Relaxed structures from a DFT study of the etch step CCl4(g) → CCl3 (on 4 Cu) + Cl (on 4 Cu), where the CCl3 is held only through its Cl, with no bond from its C to the surface (CCl4 breaking its C-Cl bond) on bare Cu(100)

They can include metastable forms and reference structures, such as a clean host or a free molecule. Learned potentials proposed many of the starting structures, and made any amorphous part.

A slab (Cu64), relaxed in r2SCAN+rVV10 with the first 32 atoms held:
64
Lattice="10.07 0 0 0 10.07 0 0 0 25" pbc="T T F"
Cu 1.259 1.259 6
Cu 3.776 1.259 6
Cu 6.294 1.259 6
Cu 8.811 1.259 6
Cu 1.259 3.776 6
Cu 3.776 3.776 6
Cu 6.294 3.776 6
Cu 8.811 3.776 6
Cu 1.259 6.294 6
Cu 3.776 6.294 6
Cu 6.294 6.294 6
Cu 8.811 6.294 6
Cu 1.259 8.811 6
Cu 3.776 8.811 6
Cu 6.294 8.811 6
Cu 8.811 8.811 6
Cu 0 0 7.78
Cu 2.518 0 7.78
Cu 5.035 0 7.78
Cu 7.552 0 7.78
Cu 0 2.518 7.78
Cu 2.518 2.518 7.78
Cu 5.035 2.518 7.78
Cu 7.552 2.518 7.78
Cu 0 5.035 7.78
Cu 2.518 5.035 7.78
Cu 5.035 5.035 7.78
Cu 7.552 5.035 7.78
Cu 0 7.552 7.78
Cu 2.518 7.552 7.78
Cu 5.035 7.552 7.78
Cu 7.552 7.552 7.78
Cu 1.258 1.26 9.576
Cu 3.778 1.258 9.577
Cu 6.294 1.258 9.577
Cu 8.812 1.259 9.578
Cu 1.259 3.777 9.577
Cu 3.776 3.776 9.578
Cu 6.295 3.776 9.578
Cu 8.812 3.776 9.578
Cu 1.258 6.294 9.577
Cu 3.777 6.293 9.578
Cu 6.294 6.294 9.577
Cu 8.812 6.294 9.578
Cu 1.259 8.811 9.577
Cu 3.775 8.81 9.578
Cu 6.293 8.812 9.577
Cu 8.811 8.811 9.578
Cu 0.001 0.001 11.315
Cu 2.517 0 11.313
Cu 7.553 0 11.312
Cu 0.001 2.518 11.313
Cu 2.517 2.516 11.314
Cu 5.035 2.516 11.314
Cu 7.553 2.518 11.314
Cu 0.002 5.036 11.311
Cu 2.519 5.033 11.313
Cu 5.037 5.035 11.315
Cu 7.555 5.036 11.314
Cu 2.516 7.552 11.313
Cu 5.034 7.552 11.313
Cu 7.551 7.554 11.314
Cu 10.068 7.553 11.313
Cu 5.035 10.068 11.314

A slab (CCl4Cu64), relaxed in r2SCAN+rVV10 with the first 32 atoms held:
69
Lattice="10.07 0 0 0 10.07 0 0 0 25" pbc="T T F"
Cu 1.259 1.259 6
Cu 3.776 1.259 6
Cu 6.294 1.259 6
Cu 8.811 1.259 6
Cu 1.259 3.776 6
Cu 3.776 3.776 6
Cu 6.294 3.776 6
Cu 8.811 3.776 6
Cu 1.259 6.294 6
Cu 3.776 6.294 6
Cu 6.294 6.294 6
Cu 8.811 6.294 6
Cu 1.259 8.811 6
Cu 3.776 8.811 6
Cu 6.294 8.811 6
Cu 8.811 8.811 6
Cu 0 0 7.78
Cu 2.518 0 7.78
Cu 5.035 0 7.78
Cu 7.552 0 7.78
Cu 0 2.518 7.78
Cu 2.518 2.518 7.78
Cu 5.035 2.518 7.78
Cu 7.552 2.518 7.78
Cu 0 5.035 7.78
Cu 2.518 5.035 7.78
Cu 5.035 5.035 7.78
Cu 7.552 5.035 7.78
Cu 0 7.552 7.78
Cu 2.518 7.552 7.78
Cu 5.035 7.552 7.78
Cu 7.552 7.552 7.78
Cu 3.776 6.293 9.541
Cu 8.811 8.807 9.549
Cu 1.263 1.258 9.563
Cu 3.776 1.26 9.592
Cu 6.289 1.258 9.563
Cu 8.811 1.259 9.568
Cu 1.283 3.782 9.592
Cu 3.776 3.762 9.618
Cu 6.27 3.782 9.593
Cu 8.811 3.779 9.553
Cu 1.269 6.293 9.575
Cu 6.283 6.293 9.575
Cu 8.811 6.293 9.557
Cu 1.283 8.807 9.593
Cu 3.777 8.825 9.611
Cu 6.27 8.807 9.593
Cu 7.579 2.527 11.289
Cu 10.043 2.526 11.288
Cu 7.566 5.037 11.293
Cu 10.057 5.037 11.293
Cu 7.568 7.549 11.291
Cu 10.055 7.549 11.291
Cu 7.578 10.058 11.287
Cu 10.045 10.058 11.286
Cu 2.488 2.543 11.363
Cu 5.064 2.544 11.365
Cu 2.489 5.026 11.36
Cu 5.063 5.027 11.359
Cu 2.483 7.564 11.353
Cu 5.07 7.563 11.353
Cu 2.497 10.047 11.363
Cu 5.055 10.046 11.363
Cl 3.776 6.347 13.003
Cl 2.201 1.257 13.34
Cl 5.357 1.253 13.331
C 3.769 1.538 14.664
Cl 3.772 3.252 14.915
